Computed properties of K3TaS2Se2 (Fmm2)

This crystal was modelled from Rb3TaS2Se2 (Fmm2; itself a constructed crystal) by replacing Rb by K.

Method
Structure relaxed by r2SCAN in our DFT code. Also run on that structure: the hybrid HSE06 (VASP). Relaxed separately: PBEsol (our DFT code) and the machine-learned potential PET-OMAD-S.

Computing times, on virtual CPUs of a shared Intel Xeon server
Method | k-points | One run
r2SCAN (our DFT code) | 4×4×4 | 95 s on 1 CPU
PBEsol (our DFT code) | 4×4×4 | 54 s on 1 CPU
r2SCAN+D3(BJ) (our DFT code) | 4×4×4 | 68 s on 1 CPU
HSE06 (VASP) | 2×2×2 | not given
MN12-SX (VASP) | 2×2×2 | not given
PET-OMAD-S | n/a | under 1 s on 1 CPU
One run is the wall time to compute the 8-atom cell from scratch, at fixed geometry with those k-points, plus any analysis of its bands, orbitals and charges, which differs between methods.

The formation energy's elemental references include the S8 molecule.

Structure
Orthorhombic, Fmm2 (No. 42), with a = 10.164 Å, b = 12.072 Å, c = 8.130 Å
S 8d (0.3214, 0, 0.175)
Se 8c (0, 0.1700, 0.349)
K 4a (0, 0, 0.004), 8b (1/4, 1/4, 0.102)
Ta 4a (0, 0, 0.510)

Properties
Property | Method and value
Band gap (eV) | r2SCAN gives 2.62, HSE06 gives 3.17, PBEsol gives 2.23
Formation energy (eV/atom) | r2SCAN gives −1.412, PBEsol gives −1.168, PET-OMAD-S gives −1.171
Volume per atom (Å³) | r2SCAN gives 31.18, PBEsol gives 30.12, PET-OMAD-S gives 30.13
Mean static permittivity | r2SCAN gives 7.3, PBEsol gives 7.9
Bulk modulus (GPa) | PBEsol gives 17, PET-OMAD-S gives 17
Harmonic-mean electron mass (m_e) | r2SCAN gives 1.149, PBEsol gives 1.127
Harmonic-mean hole mass (m_e) | r2SCAN gives 1.13, PBEsol gives 1.04
Long-wavelength refractive index | r2SCAN gives 1.93, PBEsol gives 2.03
Shear modulus (GPa) | PBEsol gives 7, PET-OMAD-S gives 6

In r2SCAN the gap is direct; the valence edge is mainly Se p and S p; the conduction edge is mainly Ta d.

Stability
At 0 K, r2SCAN finds no imaginary vibration at the zone centre.